Relaxed structures from a DFT study of interstitial F at the coincidence interface of RuAl(110) with N-terminated TiN(111)

They can include metastable forms and reference structures, such as a clean host or a free molecule. Learned potentials proposed many of the starting structures, and made any amorphous part.

A slab (Al78FN84Ru78Ti63), relaxed in r2SCAN with the first 68 atoms held:
304
Lattice="-2.9827 8.4365 0 -17.8964 -4.2182 0 0 0 32.23" pbc="T T F"
Ti -1.321 0.802 12.336
Ti -6.276 -0.769 12.412
Ti -9.238 -0.168 12.442
Ti -15.205 1.019 12.412
Ti -4.257 1.421 12.355
Ti -18.213 1.636 12.414
Ti -8.235 4.855 12.425
Ti -11.225 5.445 12.398
Ti -3.301 6.458 12.401
Ti -11.24 -2.417 12.469
Ti -17.233 -1.185 12.519
Ti -12.188 0.432 12.473
Ti -7.21 2.055 12.483
Ti -10.185 2.658 12.524
Ti -13.209 3.204 12.53
Ti -16.2 3.789 12.487
Ti -5.223 4.242 12.515
Ti -19.212 4.401 12.464
Ti -6.272 7.06 12.455
Ti -14.247 -1.791 12.582
Ti -2.273 3.633 12.556
N -3.921 3.05 13.396
N -17.866 3.3 13.392
N -6.909 3.782 13.394
N -1.998 5.39 13.387
N -2.969 8.17 13.4
N -2.942 0.342 13.499
N -0.981 2.365 13.473
N -14.887 2.618 13.476
N -9.933 4.431 13.505
N -4.916 5.973 13.455
N -12.853 -2.908 13.636
N -15.898 -2.361 13.563
N -10.828 -0.698 13.597
N -16.986 0.495 13.564
N -5.899 0.877 13.577
N -8.864 1.602 13.601
N -11.845 2.06 13.577
N -12.892 4.904 13.593
N -7.933 -1.406 13.687
N -13.88 -0.031 13.684
N -7.905 6.545 13.69
Ru -12.301 -0.96 15.003
Ru -15.267 -0.964 15.062
Ru -9.402 -0.799 15.101
Ru -6.415 -0.804 15.058
Al -1.974 1.276 15.077
Ru -9.4 3.31 15.141
Ru -12.399 3.364 15.148
Al -10.833 5.459 15.139
Al -16.813 -3.007 15.232
Ru -18.279 -0.886 15.155
Al -13.861 1.266 15.199
Al -10.934 1.277 15.225
Ru -6.46 3.392 15.242
Ru -6.472 7.604 15.171
Al -13.825 -3.034 15.338
Al -16.813 1.253 15.299
Al -7.927 1.266 15.298
Al -4.974 1.277 15.258
Ru -18.278 3.332 15.291
Ru -3.528 3.348 15.3
Ru -15.349 3.351 15.258
Al -13.794 5.417 15.286
Al -1.943 5.439 15.27
Al -7.901 5.463 15.307
Al -4.966 5.511 15.307
Ru -3.383 7.598 15.253
N -15.862 -2.291 6.54
N -7.932 -1.292 6.541
N -2.956 0.321 6.5
N -16.857 0.518 6.537
N -5.947 0.921 6.52
N -8.925 1.519 6.549
N -0.954 2.533 6.512
N -3.948 3.134 6.51
N -17.85 3.335 6.534
N -6.937 3.728 6.522
N -9.92 4.326 6.541
N -1.95 5.341 6.513
N -4.942 5.941 6.506
N -7.933 6.54 6.517
N -2.943 8.158 6.505
N -12.888 -2.898 6.559
N -10.907 -0.689 6.559
N -13.879 -0.087 6.559
N -11.898 2.117 6.563
N -14.872 2.725 6.558
N -12.898 4.931 6.558
Ti -2.617 2.022 7.247
Ti -4.607 7.643 7.236
Ti -14.541 -3.407 7.305
Ti -17.523 -2.799 7.264
Ti -9.581 -1.805 7.302
Ti -12.555 -1.201 7.317
Ti -15.535 -0.594 7.299
Ti -4.616 -0.192 7.251
Ti -18.522 0.012 7.269
Ti -7.596 0.407 7.293
Ti -10.57 1.007 7.322
Ti -13.548 1.609 7.317
Ti -16.531 2.217 7.289
Ti -5.604 2.622 7.268
Ti -19.515 2.822 7.254
Ti -8.588 3.219 7.293
Ti -11.57 3.818 7.308
Ti -14.55 4.423 7.316
Ti -3.614 4.832 7.262
Ti -6.6 5.428 7.264
Ti -9.584 6.028 7.278
N -17.191 -1.181 8.83
N -6.275 -0.77 8.814
N -9.256 -0.168 8.844
N -1.297 0.831 8.791
N -4.285 1.433 8.797
N -18.181 1.627 8.824
N -7.264 2.037 8.829
N -2.278 3.647 8.799
N -16.194 3.843 8.845
N -5.275 4.248 8.796
N -19.182 4.446 8.815
N -8.261 4.843 8.814
N -11.241 5.444 8.837
N -3.276 6.45 8.797
N -6.273 7.054 8.795
N -11.236 -2.387 8.858
N -14.208 -1.79 8.858
N -12.23 0.42 8.86
N -15.201 1.017 8.852
N -10.243 2.634 8.852
N -13.215 3.235 8.858
Ti -2.967 0.285 9.872
Ti -16.838 0.49 9.937
Ti -5.959 0.901 9.931
Ti -0.97 2.51 9.912
Ti -3.957 3.105 9.932
Ti -17.835 3.295 9.937
Ti -6.926 3.719 9.95
Ti -9.91 4.327 9.944
Ti -1.953 5.313 9.922
Ti -4.971 5.923 9.925
Ti -7.962 6.53 9.937
Ti -2.923 8.119 9.873
Ti -12.879 -2.907 9.996
Ti -15.857 -2.312 9.977
Ti -7.938 -1.312 9.962
Ti -10.868 -0.714 9.985
Ti -13.838 -0.125 9.979
Ti -8.911 1.514 9.996
Ti -11.892 2.108 9.993
Ti -14.867 2.703 9.969
Ti -12.897 4.932 9.969
N -17.523 -2.856 11.131
N -2.616 1.968 11.119
N -19.529 2.787 11.119
N -3.614 4.775 11.132
N -6.596 5.405 11.148
N -4.628 7.589 11.108
N -9.574 -1.838 11.206
N -12.56 -1.253 11.249
N -15.541 -0.675 11.231
N -4.615 -0.252 11.157
N -18.524 -0.066 11.171
N -7.584 0.371 11.21
N -10.566 0.978 11.226
N -13.549 1.544 11.21
N -16.536 2.159 11.172
N -5.601 2.583 11.156
N -8.591 3.196 11.188
N -11.568 3.767 11.205
N -14.531 4.357 11.218
N -17.51 4.993 11.195
N -9.571 6.003 11.164
Ru -12.37 1.202 17.228
Ru -0.471 1.228 17.233
Ru -3.415 1.259 17.248
Ru -9.419 5.466 17.227
Ru -15.367 -2.992 17.286
Al -16.83 -0.888 17.311
Al -13.865 -0.892 17.311
Al -10.89 -0.877 17.328
Al -7.873 -0.869 17.345
Al -4.925 -0.863 17.341
Ru -18.328 1.229 17.276
Ru -15.32 1.201 17.25
Ru -9.407 1.204 17.278
Ru -6.418 1.232 17.291
Al -13.821 3.342 17.314
Al -10.875 3.335 17.275
Al -7.937 3.34 17.343
Al -1.895 3.35 17.338
Ru -3.436 5.448 17.283
Ru -15.324 5.47 17.3
Ru -12.341 5.483 17.254
Ru -6.436 5.46 17.317
Al -4.968 7.563 17.327
Al -19.857 3.336 17.374
Al -16.82 3.339 17.385
Al -4.944 3.352 17.419
Al -16.865 -2.99 19.387
Al -13.863 -2.989 19.412
Ru -18.331 -0.875 19.417
Ru -15.357 -0.88 19.408
Ru -12.374 -0.878 19.414
Ru -9.392 -0.879 19.425
Ru -6.408 -0.873 19.425
Al -16.832 1.236 19.393
Al -13.853 1.231 19.396
Al -10.89 1.228 19.401
Al -7.914 1.229 19.413
Al -4.906 1.239 19.403
Al -1.936 1.237 19.387
Ru -18.34 3.346 19.435
Ru -15.334 3.343 19.416
Ru -12.358 3.337 19.387
Ru -9.405 3.337 19.407
Ru -6.432 3.334 19.447
Ru -3.415 3.341 19.447
Al -13.84 5.448 19.411
Al -4.923 5.447 19.415
Al -10.876 5.452 19.405
Al -7.928 5.451 19.403
Al -1.935 5.455 19.409
Ru -6.413 7.566 19.428
Ru -3.445 7.564 19.427
Ru -15.363 -2.986 21.525
Al -16.848 -0.876 21.534
Al -13.867 -0.881 21.523
Al -10.881 -0.879 21.526
Al -7.904 -0.879 21.527
Al -4.918 -0.871 21.531
Ru -18.328 1.233 21.518
Ru -15.352 1.23 21.523
Ru -12.373 1.228 21.526
Ru -9.396 1.23 21.532
Ru -6.416 1.232 21.527
Ru -3.421 1.244 21.526
Ru -0.441 1.234 21.52
Al -19.837 3.336 21.522
Al -16.836 3.343 21.515
Al -13.852 3.338 21.513
Al -10.886 3.34 21.52
Al -7.913 3.339 21.542
Al -4.924 3.34 21.542
Al -1.923 3.347 21.543
Ru -12.371 5.447 21.53
Ru -9.392 5.45 21.534
Ru -6.421 5.45 21.527
Ru -3.431 5.442 21.529
Ru -15.349 5.451 21.527
Al -4.922 7.56 21.534
Al -16.853 -2.982 23.633
Al -13.861 -2.983 23.624
Ru -18.339 -0.877 23.641
Ru -15.358 -0.878 23.623
Ru -12.373 -0.878 23.62
Ru -9.392 -0.878 23.625
Ru -6.414 -0.882 23.621
Al -19.814 1.235 23.606
Al -16.847 1.232 23.63
Al -13.865 1.23 23.631
Al -10.883 1.23 23.636
Al -7.9 1.231 23.637
Al -4.933 1.231 23.611
Al -1.92 1.23 23.616
Ru -18.332 3.348 23.61
Ru -15.353 3.34 23.615
Ru -12.375 3.338 23.618
Ru -9.394 3.339 23.629
Ru -6.41 3.342 23.644
Al -13.863 5.449 23.634
Al -10.886 5.445 23.635
Al -7.899 5.447 23.642
Al -4.933 5.455 23.617
Ru -6.416 7.57 23.627
Ru -3.419 7.553 23.622
Ru -3.426 3.343 23.673
Ru -15.345 -2.971 25.72
Al -16.849 -0.873 25.726
Al -13.861 -0.869 25.707
Al -10.884 -0.88 25.711
Al -7.898 -0.877 25.711
Al -4.944 -0.92 25.704
Ru -3.437 1.14 25.67
Ru -18.353 1.228 25.715
Ru -15.357 1.237 25.724
Ru -12.376 1.23 25.728
Ru -9.391 1.228 25.731
Ru -6.39 1.236 25.722
Ru -0.459 1.242 25.725
Al -16.849 3.34 25.701
Al -13.867 3.343 25.706
Al -10.892 3.33 25.709
Al -7.899 3.336 25.731
Al -19.804 3.377 25.695
Ru -12.373 5.449 25.73
Ru -9.407 5.43 25.731
Ru -6.392 5.434 25.727
Ru -15.362 5.45 25.723
Ru -3.411 5.537 25.669
Al -4.914 7.555 25.694
Al -4.898 3.342 25.766
Al -1.949 3.337 25.764
F -3.422 3.356 27.069

A slab (Al78FN84Ru78Ti63), relaxed in r2SCAN with the first 68 atoms held:
304
Lattice="-2.9827 8.4365 0 -17.8964 -4.2182 0 0 0 32.23" pbc="T T F"
Ti -1.321 0.802 12.336
Ti -6.276 -0.769 12.412
Ti -9.238 -0.168 12.442
Ti -15.205 1.019 12.412
Ti -4.257 1.421 12.355
Ti -18.213 1.636 12.414
Ti -8.235 4.855 12.425
Ti -11.225 5.445 12.398
Ti -3.301 6.458 12.401
Ti -11.24 -2.417 12.469
Ti -17.233 -1.185 12.519
Ti -12.188 0.432 12.473
Ti -7.21 2.055 12.483
Ti -10.185 2.658 12.524
Ti -13.209 3.204 12.53
Ti -16.2 3.789 12.487
Ti -5.223 4.242 12.515
Ti -19.212 4.401 12.464
Ti -6.272 7.06 12.455
Ti -14.247 -1.791 12.582
Ti -2.273 3.633 12.556
N -3.921 3.05 13.396
N -17.866 3.3 13.392
N -6.909 3.782 13.394
N -1.998 5.39 13.387
N -2.969 8.17 13.4
N -2.942 0.342 13.499
N -0.981 2.365 13.473
N -14.887 2.618 13.476
N -9.933 4.431 13.505
N -4.916 5.973 13.455
N -12.853 -2.908 13.636
N -15.898 -2.361 13.563
N -10.828 -0.698 13.597
N -16.986 0.495 13.564
N -5.899 0.877 13.577
N -8.864 1.602 13.601
N -11.845 2.06 13.577
N -12.892 4.904 13.593
N -7.933 -1.406 13.687
N -13.88 -0.031 13.684
N -7.905 6.545 13.69
Ru -12.301 -0.96 15.003
Ru -15.267 -0.964 15.062
Ru -9.402 -0.799 15.101
Ru -6.415 -0.804 15.058
Al -1.974 1.276 15.077
Ru -9.4 3.31 15.141
Ru -12.399 3.364 15.148
Al -10.833 5.459 15.139
Al -16.813 -3.007 15.232
Ru -18.279 -0.886 15.155
Al -13.861 1.266 15.199
Al -10.934 1.277 15.225
Ru -6.46 3.392 15.242
Ru -6.472 7.604 15.171
Al -13.825 -3.034 15.338
Al -16.813 1.253 15.299
Al -7.927 1.266 15.298
Al -4.974 1.277 15.258
Ru -18.278 3.332 15.291
Ru -3.528 3.348 15.3
Ru -15.349 3.351 15.258
Al -13.794 5.417 15.286
Al -1.943 5.439 15.27
Al -7.901 5.463 15.307
Al -4.966 5.511 15.307
Ru -3.383 7.598 15.253
N -15.862 -2.291 6.54
N -7.932 -1.292 6.541
N -2.956 0.321 6.5
N -16.857 0.518 6.537
N -5.947 0.921 6.52
N -8.925 1.519 6.549
N -0.954 2.533 6.512
N -3.948 3.134 6.51
N -17.85 3.335 6.534
N -6.937 3.728 6.522
N -9.92 4.326 6.541
N -1.95 5.341 6.513
N -4.942 5.941 6.506
N -7.933 6.54 6.517
N -2.943 8.158 6.506
N -12.888 -2.898 6.559
N -10.907 -0.689 6.56
N -13.879 -0.087 6.559
N -11.898 2.117 6.563
N -14.872 2.725 6.558
N -12.898 4.931 6.558
Ti -2.617 2.022 7.247
Ti -4.607 7.643 7.237
Ti -14.541 -3.407 7.305
Ti -17.523 -2.799 7.264
Ti -9.581 -1.805 7.302
Ti -12.555 -1.201 7.317
Ti -15.535 -0.594 7.299
Ti -4.616 -0.192 7.252
Ti -18.522 0.012 7.269
Ti -7.596 0.407 7.294
Ti -10.57 1.007 7.322
Ti -13.548 1.609 7.317
Ti -16.531 2.217 7.289
Ti -5.604 2.622 7.268
Ti -19.515 2.822 7.255
Ti -8.588 3.219 7.293
Ti -11.57 3.818 7.309
Ti -14.55 4.423 7.316
Ti -3.613 4.832 7.263
Ti -6.6 5.428 7.264
Ti -9.584 6.028 7.278
N -17.191 -1.181 8.83
N -6.275 -0.77 8.814
N -9.256 -0.168 8.844
N -1.297 0.831 8.792
N -4.285 1.433 8.798
N -18.181 1.627 8.824
N -7.264 2.037 8.829
N -2.278 3.647 8.799
N -16.194 3.843 8.845
N -5.275 4.248 8.796
N -19.182 4.446 8.815
N -8.261 4.843 8.814
N -11.241 5.444 8.837
N -3.276 6.45 8.797
N -6.273 7.054 8.795
N -11.236 -2.387 8.858
N -14.208 -1.79 8.858
N -12.23 0.42 8.861
N -15.201 1.017 8.852
N -10.243 2.634 8.852
N -13.215 3.235 8.858
Ti -2.967 0.286 9.872
Ti -16.838 0.49 9.937
Ti -5.959 0.901 9.931
Ti -0.97 2.51 9.912
Ti -3.957 3.105 9.932
Ti -17.835 3.295 9.937
Ti -9.91 4.327 9.944
Ti -1.953 5.312 9.922
Ti -4.971 5.923 9.925
Ti -7.962 6.53 9.937
Ti -2.923 8.119 9.873
Ti -12.879 -2.907 9.996
Ti -15.857 -2.312 9.978
Ti -7.937 -1.311 9.962
Ti -10.868 -0.714 9.985
Ti -13.838 -0.125 9.98
Ti -8.911 1.513 9.996
Ti -11.892 2.108 9.994
Ti -14.867 2.703 9.969
Ti -6.926 3.719 9.95
Ti -12.897 4.932 9.97
N -17.523 -2.855 11.131
N -2.616 1.968 11.119
N -19.529 2.788 11.119
N -3.614 4.775 11.133
N -6.596 5.405 11.148
N -4.628 7.589 11.108
N -9.574 -1.839 11.206
N -12.56 -1.253 11.249
N -15.541 -0.675 11.231
N -4.615 -0.252 11.157
N -18.524 -0.066 11.171
N -7.584 0.371 11.21
N -10.566 0.978 11.226
N -13.549 1.544 11.211
N -16.536 2.159 11.172
N -5.601 2.583 11.156
N -8.591 3.196 11.189
N -11.568 3.767 11.205
N -14.531 4.357 11.218
N -17.51 4.993 11.196
N -9.571 6.003 11.164
Ru -15.32 1.201 17.25
Ru -12.37 1.202 17.227
Ru -0.471 1.227 17.234
Ru -3.415 1.257 17.25
Ru -9.418 5.466 17.227
Ru -15.368 -2.993 17.286
Al -16.831 -0.887 17.311
Al -13.864 -0.892 17.307
Al -10.889 -0.877 17.327
Al -7.871 -0.869 17.347
Al -4.924 -0.863 17.343
Ru -18.329 1.231 17.277
Ru -9.405 1.204 17.277
Ru -6.417 1.232 17.292
Al -13.822 3.342 17.313
Al -10.876 3.335 17.273
Al -7.935 3.339 17.343
Al -1.894 3.35 17.334
Ru -3.437 5.45 17.285
Ru -15.323 5.469 17.299
Ru -12.341 5.483 17.253
Ru -6.436 5.461 17.318
Al -4.968 7.563 17.33
Al -19.859 3.337 17.377
Al -16.821 3.339 17.386
Al -4.946 3.352 17.416
Al -16.868 -2.987 19.391
Al -13.862 -2.99 19.411
Ru -18.334 -0.876 19.414
Ru -15.353 -0.881 19.401
Ru -12.372 -0.879 19.411
Ru -9.39 -0.878 19.425
Ru -6.403 -0.873 19.43
Al -16.835 1.235 19.392
Al -13.852 1.231 19.392
Al -10.89 1.229 19.397
Al -7.908 1.23 19.417
Al -4.905 1.24 19.406
Al -1.937 1.236 19.389
Ru -18.344 3.349 19.438
Ru -15.335 3.342 19.416
Ru -12.36 3.338 19.385
Ru -9.407 3.338 19.401
Ru -6.429 3.335 19.446
Ru -3.415 3.342 19.439
Al -13.84 5.448 19.41
Al -7.924 5.449 19.408
Al -4.924 5.447 19.418
Al -10.877 5.453 19.401
Al -1.937 5.456 19.411
Ru -6.413 7.564 19.436
Ru -3.446 7.567 19.433
Ru -15.362 -2.988 21.523
Al -16.839 -0.876 21.514
Al -13.864 -0.881 21.515
Al -10.882 -0.88 21.524
Al -7.901 -0.874 21.529
Ru -18.332 1.238 21.52
Ru -15.349 1.232 21.517
Ru -12.372 1.228 21.521
Ru -9.397 1.229 21.529
Ru -6.406 1.232 21.538
Ru -3.423 1.234 21.532
Ru -0.447 1.232 21.524
Al -19.846 3.341 21.543
Al -16.837 3.343 21.517
Al -13.849 3.339 21.511
Al -10.889 3.34 21.512
Al -7.919 3.342 21.525
Al -4.919 3.344 21.527
Al -1.929 3.349 21.525
Ru -15.349 5.449 21.525
Ru -12.369 5.45 21.528
Ru -9.398 5.455 21.53
Ru -6.414 5.452 21.534
Ru -3.433 5.457 21.534
Al -4.91 -0.875 21.553
Al -4.923 7.562 21.558
Al -16.856 -2.981 23.63
Al -13.861 -2.987 23.622
Ru -18.324 -0.87 23.604
Ru -15.347 -0.879 23.613
Ru -12.375 -0.881 23.616
Ru -9.392 -0.881 23.624
Ru -6.413 -0.873 23.63
Al -19.824 1.243 23.619
Al -16.837 1.236 23.618
Al -13.861 1.232 23.625
Al -10.887 1.227 23.631
Al -7.911 1.227 23.636
Al -4.907 1.238 23.644
Al -1.929 1.248 23.635
Ru -18.333 3.345 23.617
Ru -15.35 3.341 23.612
Ru -12.374 3.339 23.617
Ru -9.403 3.337 23.615
Ru -6.424 3.334 23.619
Ru -3.427 3.344 23.615
Al -13.863 5.448 23.632
Al -10.884 5.449 23.636
Al -4.925 5.443 23.638
Al -7.91 5.456 23.624
Ru -6.397 7.57 23.678
Ru -3.44 7.569 23.677
Ru -15.356 -2.984 25.709
Ru -18.346 -2.927 25.734
Al -16.844 -0.874 25.691
Al -13.867 -0.873 25.704
Al -10.893 -0.89 25.708
Al -7.899 -0.882 25.721
Al -4.924 -0.878 25.711
Ru -18.315 1.25 25.714
Ru -15.355 1.239 25.718
Ru -12.374 1.23 25.722
Ru -9.409 1.21 25.733
Ru -6.413 1.224 25.721
Ru -3.39 1.304 25.732
Al -19.816 3.333 25.707
Al -13.864 3.343 25.706
Al -10.886 3.338 25.708
Al -7.94 3.291 25.706
Al -4.916 3.321 25.706
Al -16.84 3.354 25.705
Al -1.892 3.385 25.67
Ru -9.389 5.441 25.725
Ru -6.462 5.372 25.721
Ru -3.396 5.397 25.719
Ru -15.363 5.452 25.724
Ru -12.375 5.45 25.727
Al -4.932 7.378 25.782
F -1.937 0.007 27.191

A slab (Al78FN84Ru78Ti63), relaxed in r2SCAN with the first 68 atoms held:
304
Lattice="-2.9827 8.4365 0 -17.8964 -4.2182 0 0 0 32.23" pbc="T T F"
Ti -1.321 0.802 12.336
Ti -6.276 -0.769 12.412
Ti -9.238 -0.168 12.442
Ti -15.205 1.019 12.412
Ti -4.257 1.421 12.355
Ti -18.213 1.636 12.414
Ti -8.235 4.855 12.425
Ti -11.225 5.445 12.398
Ti -3.301 6.458 12.401
Ti -11.24 -2.417 12.469
Ti -17.233 -1.185 12.519
Ti -12.188 0.432 12.473
Ti -7.21 2.055 12.483
Ti -10.185 2.658 12.524
Ti -13.209 3.204 12.53
Ti -16.2 3.789 12.487
Ti -5.223 4.242 12.515
Ti -19.212 4.401 12.464
Ti -6.272 7.06 12.455
Ti -14.247 -1.791 12.582
Ti -2.273 3.633 12.556
N -3.921 3.05 13.396
N -17.866 3.3 13.392
N -6.909 3.782 13.394
N -1.998 5.39 13.387
N -2.969 8.17 13.4
N -2.942 0.342 13.499
N -0.981 2.365 13.473
N -14.887 2.618 13.476
N -9.933 4.431 13.505
N -4.916 5.973 13.455
N -12.853 -2.908 13.636
N -15.898 -2.361 13.563
N -10.828 -0.698 13.597
N -16.986 0.495 13.564
N -5.899 0.877 13.577
N -8.864 1.602 13.601
N -11.845 2.06 13.577
N -12.892 4.904 13.593
N -7.933 -1.406 13.687
N -13.88 -0.031 13.684
N -7.905 6.545 13.69
Ru -12.301 -0.96 15.003
Ru -15.267 -0.964 15.062
Ru -9.402 -0.799 15.101
Ru -6.415 -0.804 15.058
Al -1.974 1.276 15.077
Ru -9.4 3.31 15.141
Ru -12.399 3.364 15.148
Al -10.833 5.459 15.139
Al -16.813 -3.007 15.232
Ru -18.279 -0.886 15.155
Al -13.861 1.266 15.199
Al -10.934 1.277 15.225
Ru -6.46 3.392 15.242
Ru -6.472 7.604 15.171
Al -13.825 -3.034 15.338
Al -16.813 1.253 15.299
Al -7.927 1.266 15.298
Al -4.974 1.277 15.258
Ru -18.278 3.332 15.291
Ru -3.528 3.348 15.3
Ru -15.349 3.351 15.258
Al -13.794 5.417 15.286
Al -1.943 5.439 15.27
Al -7.901 5.463 15.307
Al -4.966 5.511 15.307
Ru -3.383 7.598 15.253
F -3.607 4.84 3.882
Ti -3.609 4.842 5.645
N -3.937 3.128 6.376
N -1.929 5.343 6.384
N -4.957 5.962 6.381
N -15.878 -2.296 6.549
N -7.918 -1.283 6.548
N -2.929 0.335 6.524
N -16.878 0.513 6.544
N -5.925 0.948 6.535
N -0.953 2.531 6.521
N -17.879 3.324 6.547
N -6.921 3.735 6.526
N -9.91 4.328 6.547
N -7.909 6.543 6.527
N -2.946 8.148 6.51
N -12.9 -2.903 6.564
N -10.907 -0.688 6.563
N -13.889 -0.09 6.563
N -8.917 1.527 6.556
N -11.899 2.118 6.565
N -14.883 2.723 6.561
N -12.897 4.934 6.56
Ti -18.566 0.023 7.248
Ti -2.632 2.067 7.231
Ti -5.549 2.67 7.243
Ti -19.558 2.774 7.244
Ti -6.55 5.43 7.242
Ti -4.594 7.602 7.23
Ti -14.557 -3.419 7.31
Ti -17.526 -2.803 7.288
Ti -9.571 -1.8 7.299
Ti -12.56 -1.203 7.315
Ti -15.549 -0.593 7.304
Ti -4.596 -0.181 7.259
Ti -7.574 0.423 7.295
Ti -10.567 1.009 7.321
Ti -13.554 1.609 7.314
Ti -16.548 2.215 7.293
Ti -8.58 3.224 7.304
Ti -11.567 3.82 7.307
Ti -14.554 4.422 7.313
Ti -9.565 6.034 7.279
N -17.181 -1.188 8.839
N -6.267 -0.764 8.814
N -9.256 -0.167 8.846
N -1.277 0.835 8.812
N -4.27 1.463 8.774
N -18.206 1.622 8.804
N -7.277 2.037 8.841
N -16.201 3.841 8.845
N -19.179 4.456 8.825
N -8.27 4.843 8.822
N -11.241 5.446 8.838
N -6.247 7.05 8.774
N -11.239 -2.388 8.858
N -14.208 -1.789 8.861
N -12.232 0.42 8.86
N -15.207 1.016 8.851
N -10.246 2.635 8.852
N -13.218 3.235 8.857
N -2.225 3.609 8.859
N -5.337 4.229 8.855
N -3.263 6.501 8.854
Ti -2.95 0.293 9.876
Ti -16.846 0.486 9.941
Ti -5.963 0.909 9.933
Ti -0.961 2.518 9.912
Ti -3.959 3.142 9.866
Ti -17.848 3.296 9.937
Ti -9.914 4.331 9.946
Ti -1.998 5.321 9.857
Ti -4.94 5.913 9.866
Ti -7.955 6.529 9.94
Ti -2.919 8.141 9.879
Ti -12.878 -2.908 9.996
Ti -15.844 -2.308 9.985
Ti -7.935 -1.309 9.959
Ti -10.869 -0.715 9.984
Ti -13.836 -0.122 9.978
Ti -8.912 1.51 9.998
Ti -11.891 2.111 9.991
Ti -14.872 2.702 9.965
Ti -6.938 3.723 9.95
Ti -12.899 4.933 9.968
N -4.608 -0.247 11.149
N -2.619 1.966 11.121
N -19.522 2.785 11.121
N -3.614 4.779 11.117
N -6.599 5.412 11.146
N -4.634 7.591 11.11
N -17.515 -2.851 11.152
N -9.574 -1.838 11.205
N -12.559 -1.253 11.249
N -15.54 -0.67 11.233
N -18.511 -0.066 11.177
N -7.582 0.371 11.21
N -10.57 0.977 11.227
N -13.552 1.544 11.209
N -16.54 2.158 11.169
N -5.594 2.581 11.154
N -8.598 3.195 11.196
N -11.571 3.767 11.205
N -14.531 4.357 11.217
N -17.507 4.992 11.198
N -9.57 6.007 11.164
Ru -12.37 1.203 17.228
Ru -0.471 1.228 17.235
Ru -9.419 5.467 17.227
Ru -15.367 -2.992 17.287
Al -16.83 -0.887 17.311
Al -13.864 -0.892 17.309
Al -10.889 -0.876 17.329
Al -7.874 -0.868 17.346
Al -4.926 -0.862 17.34
Ru -18.328 1.23 17.276
Ru -15.32 1.201 17.251
Ru -9.406 1.205 17.278
Ru -6.418 1.232 17.291
Ru -3.414 1.259 17.25
Al -13.822 3.342 17.315
Al -10.877 3.336 17.274
Al -7.936 3.341 17.343
Al -1.893 3.35 17.334
Ru -3.436 5.45 17.285
Ru -15.323 5.47 17.3
Ru -12.342 5.484 17.254
Ru -6.437 5.462 17.318
Al -4.967 7.564 17.326
Al -19.856 3.338 17.373
Al -16.819 3.34 17.385
Al -4.947 3.353 17.415
Al -16.866 -2.988 19.392
Al -13.862 -2.989 19.412
Ru -18.332 -0.876 19.416
Ru -15.354 -0.88 19.405
Ru -12.373 -0.877 19.414
Ru -9.391 -0.877 19.427
Ru -6.407 -0.871 19.426
Al -16.835 1.235 19.395
Al -13.853 1.232 19.395
Al -10.891 1.23 19.4
Al -7.911 1.232 19.417
Al -4.907 1.241 19.405
Al -1.936 1.236 19.39
Ru -18.34 3.347 19.435
Ru -15.335 3.342 19.418
Ru -12.359 3.339 19.387
Ru -9.407 3.34 19.404
Ru -6.431 3.337 19.446
Ru -3.414 3.342 19.438
Al -13.84 5.449 19.413
Al -4.923 5.448 19.418
Al -10.877 5.454 19.404
Al -7.927 5.451 19.407
Al -1.933 5.456 19.41
Ru -6.414 7.566 19.427
Ru -3.443 7.565 19.426
Ru -15.36 -2.987 21.525
Al -16.843 -0.877 21.523
Al -13.866 -0.879 21.521
Al -10.883 -0.878 21.526
Al -7.901 -0.874 21.53
Al -4.919 -0.872 21.534
Ru -18.333 1.234 21.525
Ru -15.351 1.232 21.522
Ru -12.373 1.23 21.526
Ru -9.397 1.231 21.531
Ru -6.41 1.235 21.534
Ru -3.423 1.238 21.531
Ru -0.445 1.235 21.526
Al -19.836 3.341 21.524
Al -16.839 3.342 21.518
Al -13.851 3.34 21.514
Al -10.887 3.341 21.518
Al -7.918 3.342 21.53
Al -4.919 3.344 21.529
Al -1.927 3.346 21.531
Ru -15.351 5.45 21.528
Ru -12.369 5.451 21.532
Ru -9.395 5.454 21.534
Ru -6.417 5.451 21.532
Ru -3.429 5.452 21.532
Al -4.922 7.562 21.533
Al -16.848 -2.985 23.631
Al -13.865 -2.986 23.628
Ru -18.336 -0.876 23.622
Ru -15.355 -0.878 23.619
Ru -12.375 -0.878 23.621
Ru -9.393 -0.876 23.625
Ru -6.41 -0.873 23.628
Al -16.843 1.233 23.629
Al -13.863 1.232 23.63
Al -10.886 1.232 23.635
Al -7.904 1.234 23.636
Al -4.917 1.235 23.636
Al -1.933 1.234 23.636
Ru -18.336 3.341 23.617
Ru -15.352 3.341 23.615
Ru -12.373 3.342 23.619
Ru -9.397 3.342 23.624
Ru -6.413 3.343 23.624
Ru -3.426 3.344 23.624
Al -13.863 5.451 23.634
Al -10.883 5.452 23.64
Al -7.904 5.452 23.64
Al -4.921 5.452 23.634
Al -1.932 5.451 23.629
Ru -6.41 7.563 23.627
Ru -3.425 7.561 23.622
Ru -15.357 -2.985 25.723
Al -16.845 -0.874 25.707
Al -13.867 -0.875 25.706
Al -10.886 -0.876 25.71
Al -7.902 -0.875 25.713
Al -4.918 -0.878 25.713
Ru -18.336 1.236 25.722
Ru -15.355 1.238 25.724
Ru -12.376 1.233 25.728
Ru -9.394 1.232 25.73
Ru -6.408 1.234 25.728
Ru -3.425 1.234 25.729
Ru -0.441 1.233 25.727
Al -19.829 3.342 25.705
Al -16.846 3.343 25.702
Al -13.865 3.345 25.705
Al -10.887 3.342 25.709
Al -7.903 3.341 25.71
Al -4.917 3.343 25.709
Al -1.932 3.343 25.708
Ru -6.408 5.448 25.73
Ru -15.36 5.451 25.724
Ru -12.376 5.454 25.73
Ru -9.394 5.45 25.733
Ru -3.424 5.451 25.724
Al -4.916 7.559 25.71
